Relaxed structures: YVOSe2

In YVOSe2, the spins of the V atoms were started parallel, alternating in sign from one plane of V to the next, or absent. Indices refer to the conventional cell of the ordered crystal (C2/m). The atoms, the lattice and the sizes of the moments relaxed in each state.

YVOSe2 (C2/m), spins ferromagnetic, relaxed in PBEsol (VASP):
{"group": "C2/m", "cell": {"a": 11.441, "b": 3.655, "c": 8.252, "beta": 93.02}, "sites": [["O", "4i", 0.1666, 0.5, 0.44], ["Se", "4i", 0.0554, 0, 0.7064], ["Se", "4i", 0.1474, 0.5, 0.0456], ["V", "2a", 0, 0, 0], ["V", "2d", 0, 0.5, 0.5], ["Y", "4i", 0.2293, 0, 0.3136]]}

YVOSe2 (C2/m), spins alternating (001) planes, relaxed in PBEsol (VASP):
{"group": "C2/m", "cell": {"a": 11.43, "b": 3.649, "c": 8.271, "beta": 93.12}, "sites": [["O", "4i", 0.1662, 0.5, 0.4402], ["Se", "4i", 0.0552, 0, 0.7064], ["Se", "4i", 0.1478, 0.5, 0.0458], ["V", "2a", 0, 0, 0], ["V", "2d", 0, 0.5, 0.5], ["Y", "4i", 0.2294, 0, 0.3134]]}

YVOSe2 (C2/m), no spin, relaxed in PBEsol (VASP):
{"group": "C2/m", "cell": {"a": 11.426, "b": 3.574, "c": 8.255, "beta": 93.47}, "sites": [["O", "4i", 0.1629, 0.5, 0.4405], ["Se", "4i", 0.0562, 0, 0.7119], ["Se", "4i", 0.1476, 0.5, 0.0472], ["V", "2a", 0, 0, 0], ["V", "2d", 0, 0.5, 0.5], ["Y", "4i", 0.2306, 0, 0.31]]}
